Relaxed structures from a DFT study of Nb in place of Ga at the 180° domain wall on (10-10) in wurtzite GaN

They can include metastable forms and reference structures, such as a clean host or a free molecule. Learned potentials proposed many of the starting structures, and made any amorphous part.

The defect with the wall at one place (Ga107N108Nb, charge +2), relaxed in r2SCAN+rVV10:
216
Lattice="10.3488 0 0 0 9.5308 0 0.0003 1.5883 24.8542" pbc="T T T"
N 2.861 2.295 0.973
Ga 4.839 2.295 0.977
N 8.035 2.295 0.972
Ga 10.013 2.295 0.976
N 2.861 5.472 0.973
Ga 4.839 5.472 0.977
N 8.035 5.472 0.972
Ga 10.013 5.472 0.976
N 2.86 8.649 0.973
Ga 4.839 8.649 0.977
N 8.035 8.649 0.972
Ga 10.013 8.649 0.976
Ga 2.233 0.707 1.843
Ga 7.406 0.707 1.843
Ga 2.233 3.883 1.843
Ga 7.407 3.883 1.842
Ga 2.233 7.06 1.843
Ga 7.406 7.06 1.843
N 0.293 0.706 1.864
N 5.467 0.706 1.866
N 0.293 3.883 1.863
N 5.467 3.883 1.865
N 0.293 7.06 1.865
N 5.467 7.06 1.866
N 2.869 0.707 3.695
Ga 4.814 0.707 3.692
N 8.044 0.707 3.695
Ga 9.988 0.706 3.689
N 2.87 3.883 3.694
Ga 4.815 3.883 3.691
N 8.044 3.883 3.694
Ga 9.989 3.883 3.687
N 2.869 7.06 3.695
Ga 4.814 7.06 3.692
N 8.044 7.06 3.695
Ga 9.988 7.06 3.689
N 0.284 2.295 4.608
Ga 2.233 2.296 4.593
N 5.457 2.295 4.611
Ga 7.405 2.296 4.592
N 0.284 5.471 4.608
Ga 2.233 5.471 4.593
N 5.457 5.472 4.611
Ga 7.405 5.471 4.592
N 0.283 8.649 4.609
Ga 2.232 8.649 4.592
N 5.456 8.649 4.612
Ga 7.404 8.649 4.591
N 2.867 2.296 6.446
Ga 4.816 2.297 6.43
N 8.043 2.296 6.445
Ga 9.989 2.301 6.42
N 2.867 5.47 6.446
Ga 4.816 5.469 6.43
N 8.043 5.47 6.445
Ga 9.989 5.465 6.42
N 2.866 8.649 6.446
Ga 4.815 8.649 6.43
N 8.04 8.649 6.446
Ga 9.986 8.649 6.421
Ga 2.233 0.708 7.335
Ga 7.395 0.71 7.329
Ga 2.231 3.883 7.345
Ga 7.399 3.883 7.342
Ga 2.233 7.058 7.335
Ga 7.395 7.057 7.329
N 0.282 0.706 7.354
N 5.451 0.707 7.362
N 0.281 3.883 7.362
N 5.453 3.883 7.363
N 0.282 7.061 7.354
N 5.451 7.06 7.362
Ga 9.974 0.756 9.14
Ga 9.974 7.011 9.14
N 2.862 0.711 9.195
Ga 4.817 0.718 9.18
N 8.038 0.708 9.195
N 2.863 3.883 9.2
Ga 4.814 3.883 9.182
N 8.042 3.883 9.196
Ga 9.988 3.883 9.174
Ga 4.817 7.049 9.18
N 2.862 7.055 9.195
N 8.038 7.059 9.195
Ga 7.364 8.649 10.038
N 0.278 2.292 10.119
Ga 2.229 2.299 10.099
N 5.449 2.296 10.115
Ga 7.388 2.302 10.092
N 0.278 5.474 10.119
Ga 2.229 5.467 10.099
N 5.449 5.471 10.115
Ga 7.388 5.464 10.092
N 0.278 8.649 10.102
Ga 2.289 8.649 10.077
N 5.439 8.649 10.117
N 2.873 2.297 11.946
N 8.052 2.295 11.939
Ga 9.979 2.348 11.938
Ga 9.979 5.419 11.938
N 2.873 5.469 11.946
N 8.052 5.472 11.939
N 8.06 8.649 11.946
Ga 4.823 2.305 11.951
Ga 4.823 5.461 11.951
N 2.848 8.649 11.952
Ga 4.823 8.649 11.957
Nb 10.02 8.649 11.96
N 5.445 3.883 12.844
Ga 7.418 3.883 12.844
N 5.429 7.061 12.845
N 5.429 10.237 12.845
N 0.281 3.883 12.852
Ga 2.267 3.883 12.851
N 0.265 7.048 12.859
Ga 2.339 7.039 12.873
Ga 7.389 7.016 12.856
N 0.265 10.25 12.859
Ga 2.339 10.258 12.873
Ga 7.389 10.281 12.856
Ga 0.349 3.883 14.809
N 2.322 3.883 14.779
Ga 5.518 3.883 14.799
N 7.499 3.883 14.772
N 2.327 7.059 14.783
Ga 5.514 7.06 14.81
N 7.497 7.061 14.772
N 2.327 10.239 14.783
Ga 5.514 10.237 14.81
N 7.497 10.236 14.772
Ga 0.376 7.047 14.87
Ga 0.375 10.25 14.87
Ga 2.958 2.307 15.686
N 4.891 2.296 15.674
Ga 8.118 2.298 15.674
N 10.061 2.3 15.678
Ga 2.958 5.459 15.686
N 4.891 5.471 15.674
Ga 8.118 5.468 15.673
N 10.062 5.466 15.678
Ga 2.96 8.649 15.69
N 4.889 8.649 15.675
Ga 8.117 8.649 15.673
N 10.066 8.649 15.669
Ga 0.365 2.299 17.541
N 2.309 2.295 17.504
Ga 5.541 2.295 17.529
N 7.486 2.294 17.499
Ga 0.365 5.467 17.541
N 2.309 5.472 17.504
Ga 5.541 5.471 17.529
N 7.486 5.472 17.499
Ga 0.364 8.648 17.545
N 2.308 8.649 17.503
Ga 5.542 8.649 17.533
N 7.487 8.649 17.498
Ga 2.949 3.883 18.435
N 4.896 3.883 18.419
Ga 8.117 3.883 18.43
N 10.067 3.883 18.424
Ga 2.949 7.059 18.434
N 4.896 7.06 18.419
Ga 8.119 7.059 18.43
N 10.069 7.059 18.42
Ga 2.949 10.238 18.434
N 4.896 10.237 18.419
Ga 8.119 10.238 18.429
N 10.069 10.238 18.42
Ga 0.358 3.883 20.274
N 2.306 3.883 20.255
Ga 5.532 3.883 20.27
N 7.481 3.883 20.252
Ga 0.358 7.06 20.273
N 2.306 7.06 20.254
Ga 5.532 7.06 20.27
N 7.481 7.06 20.252
Ga 0.358 10.237 20.273
N 2.306 10.237 20.253
Ga 5.532 10.237 20.27
N 7.481 10.237 20.252
Ga 2.95 2.295 21.171
N 4.894 2.295 21.169
Ga 8.123 2.295 21.169
N 10.068 2.294 21.17
Ga 2.95 5.472 21.171
N 4.894 5.472 21.169
Ga 8.123 5.472 21.169
N 10.068 5.472 21.17
Ga 2.95 8.649 21.171
N 4.894 8.649 21.169
Ga 8.123 8.649 21.169
N 10.068 8.649 21.169
Ga 0.357 2.294 23.02
N 2.297 2.295 22.999
Ga 5.532 2.295 23.019
N 7.471 2.295 22.998
Ga 0.358 5.472 23.02
N 2.297 5.472 22.999
Ga 5.532 5.472 23.019
N 7.471 5.472 22.998
Ga 0.358 8.649 23.019
N 2.297 8.649 22.999
Ga 5.532 8.649 23.019
N 7.472 8.649 22.998
Ga 2.926 3.883 23.885
N 4.904 3.883 23.892
Ga 8.1 3.883 23.884
N 10.078 3.883 23.891
Ga 2.926 7.06 23.885
N 4.904 7.06 23.892
Ga 8.1 7.06 23.884
N 10.078 7.06 23.891
Ga 2.926 10.237 23.885
N 4.904 10.237 23.892
Ga 8.1 10.237 23.884
N 10.078 10.237 23.891

The defect with the wall at one place (Ga107N108Nb, charge +2), relaxed in r2SCAN+rVV10:
216
Lattice="10.3488 0 0 0 9.5308 0 0.0003 1.5883 24.8542" pbc="T T T"
N 2.863 2.295 0.972
Ga 4.842 2.295 0.977
N 8.038 2.295 0.972
Ga 10.016 2.295 0.976
N 2.863 5.472 0.972
Ga 4.842 5.472 0.977
N 8.038 5.472 0.972
Ga 10.016 5.472 0.976
N 2.863 8.649 0.972
Ga 4.842 8.649 0.978
N 8.038 8.649 0.973
Ga 10.016 8.649 0.976
Ga 2.236 0.706 1.842
Ga 7.409 0.706 1.842
Ga 2.236 3.883 1.842
Ga 7.409 3.883 1.842
Ga 2.236 7.06 1.843
Ga 7.409 7.06 1.843
N 0.296 0.706 1.864
N 5.47 0.706 1.866
N 0.296 3.883 1.863
N 5.47 3.883 1.865
N 0.296 7.06 1.864
N 5.47 7.06 1.866
N 2.872 0.706 3.695
Ga 4.816 0.707 3.691
N 8.046 0.707 3.695
Ga 9.99 0.706 3.688
N 2.873 3.883 3.694
Ga 4.817 3.883 3.691
N 8.047 3.883 3.694
Ga 9.991 3.883 3.687
N 2.872 7.06 3.695
Ga 4.816 7.06 3.692
N 8.046 7.06 3.695
Ga 9.99 7.06 3.688
N 0.286 2.295 4.607
Ga 2.236 2.296 4.592
N 5.459 2.295 4.611
Ga 7.407 2.296 4.592
N 0.286 5.472 4.607
Ga 2.236 5.471 4.592
N 5.459 5.472 4.611
Ga 7.407 5.471 4.592
N 0.285 8.649 4.609
Ga 2.235 8.649 4.591
N 5.458 8.649 4.612
Ga 7.406 8.649 4.591
N 2.868 2.296 6.444
Ga 4.816 2.297 6.429
N 8.044 2.296 6.446
Ga 9.99 2.301 6.419
N 2.868 5.47 6.444
Ga 4.816 5.469 6.429
N 8.044 5.47 6.446
Ga 9.99 5.465 6.419
N 2.867 8.649 6.445
Ga 4.815 8.649 6.429
N 8.041 8.649 6.447
Ga 9.986 8.649 6.421
Ga 2.233 0.709 7.335
Ga 7.396 0.71 7.331
Ga 2.231 3.883 7.344
Ga 7.399 3.883 7.344
Ga 2.233 7.058 7.335
Ga 7.396 7.057 7.331
N 0.282 0.706 7.354
N 5.452 0.707 7.363
N 0.28 3.883 7.361
N 5.453 3.883 7.363
N 0.282 7.061 7.354
N 5.452 7.06 7.363
Ga 9.97 0.758 9.138
Ga 9.97 7.009 9.138
N 2.86 0.712 9.193
Ga 4.815 0.718 9.178
N 8.035 0.708 9.197
N 2.861 3.883 9.197
Ga 4.811 3.883 9.18
N 8.039 3.883 9.199
Ga 9.984 3.883 9.171
Ga 4.815 7.049 9.178
N 2.86 7.054 9.193
N 8.035 7.059 9.197
Ga 7.366 8.649 10.046
N 0.274 2.293 10.118
Ga 2.23 2.301 10.103
N 5.446 2.296 10.116
Ga 7.387 2.302 10.101
N 0.274 5.473 10.118
Ga 2.23 5.466 10.103
N 5.446 5.471 10.116
Ga 7.387 5.464 10.101
N 0.275 8.649 10.104
Ga 2.292 8.649 10.079
N 5.438 8.649 10.118
N 2.86 2.3 11.946
Ga 4.816 2.304 11.944
N 8.036 2.295 11.948
Ga 9.972 2.349 11.931
Ga 9.972 5.418 11.931
N 2.86 5.466 11.946
Ga 4.816 5.462 11.944
N 8.036 5.472 11.948
N 2.835 8.649 11.95
Ga 4.817 8.649 11.952
N 8.063 8.649 11.95
Nb 10.018 8.649 11.955
N 0.281 3.883 12.878
Ga 2.233 3.883 12.875
N 5.448 3.883 12.87
Ga 7.386 3.883 12.875
N 0.28 7.047 12.877
Ga 2.292 7.037 12.883
Ga 7.365 7.012 12.895
N 5.44 7.062 12.869
N 5.44 10.235 12.869
N 0.28 10.25 12.877
Ga 2.292 10.261 12.883
Ga 7.365 10.285 12.895
N 2.877 3.883 14.698
Ga 4.819 3.883 14.727
N 8.05 3.883 14.695
Ga 9.986 3.883 14.735
N 2.875 7.059 14.706
Ga 4.821 7.059 14.74
N 8.048 7.06 14.698
N 2.875 10.238 14.706
Ga 4.821 10.239 14.74
N 8.048 10.237 14.698
Ga 9.973 7.046 14.805
Ga 9.973 10.251 14.805
N 0.28 2.303 15.601
Ga 2.262 2.302 15.61
N 5.446 2.296 15.596
Ga 7.419 2.304 15.608
N 0.28 5.463 15.601
Ga 2.262 5.464 15.61
N 5.446 5.47 15.596
Ga 7.419 5.462 15.608
N 0.276 8.649 15.596
Ga 2.261 8.649 15.61
N 5.443 8.649 15.599
Ga 7.413 8.649 15.607
N 2.325 2.295 17.532
N 7.499 2.295 17.529
N 2.325 5.471 17.532
N 7.499 5.472 17.529
N 2.325 8.649 17.53
N 7.499 8.649 17.528
Ga 0.351 2.298 17.569
Ga 5.518 2.295 17.559
Ga 0.351 5.468 17.569
Ga 5.518 5.471 17.559
Ga 0.353 8.649 17.573
Ga 5.518 8.649 17.562
Ga 2.954 3.883 18.427
N 4.891 3.883 18.425
Ga 8.124 3.883 18.424
N 10.064 3.883 18.428
Ga 2.953 7.059 18.425
N 4.89 7.06 18.425
Ga 8.124 7.06 18.423
N 10.064 7.059 18.423
Ga 2.953 10.238 18.425
N 4.89 10.237 18.425
Ga 8.124 10.237 18.423
N 10.064 10.238 18.423
Ga 0.365 3.883 20.281
N 2.311 3.883 20.254
Ga 5.54 3.883 20.278
N 7.485 3.883 20.253
Ga 0.365 7.06 20.279
N 2.31 7.06 20.253
Ga 5.54 7.06 20.278
N 7.486 7.06 20.252
Ga 0.365 10.237 20.279
N 2.31 10.237 20.253
Ga 5.54 10.237 20.278
N 7.486 10.237 20.252
Ga 2.952 2.295 21.169
N 4.897 2.295 21.17
Ga 8.125 2.295 21.168
N 10.071 2.294 21.171
Ga 2.952 5.472 21.169
N 4.897 5.472 21.17
Ga 8.125 5.472 21.168
N 10.071 5.472 21.171
Ga 2.952 8.649 21.168
N 4.897 8.649 21.17
Ga 8.125 8.649 21.168
N 10.071 8.649 21.169
Ga 0.361 2.294 23.021
N 2.3 2.295 22.999
Ga 5.536 2.295 23.02
N 7.475 2.295 22.998
Ga 0.361 5.472 23.021
N 2.3 5.472 22.999
Ga 5.536 5.472 23.02
N 7.475 5.472 22.998
Ga 0.361 8.649 23.02
N 2.3 8.649 22.999
Ga 5.536 8.649 23.02
N 7.475 8.649 22.998
Ga 2.929 3.883 23.884
N 4.907 3.883 23.892
Ga 8.103 3.883 23.884
N 10.081 3.883 23.891
Ga 2.929 7.06 23.884
N 4.907 7.06 23.892
Ga 8.103 7.06 23.884
N 10.081 7.06 23.891
Ga 2.929 10.237 23.884
N 4.907 10.237 23.892
Ga 8.102 10.237 23.884
N 10.081 10.237 23.891
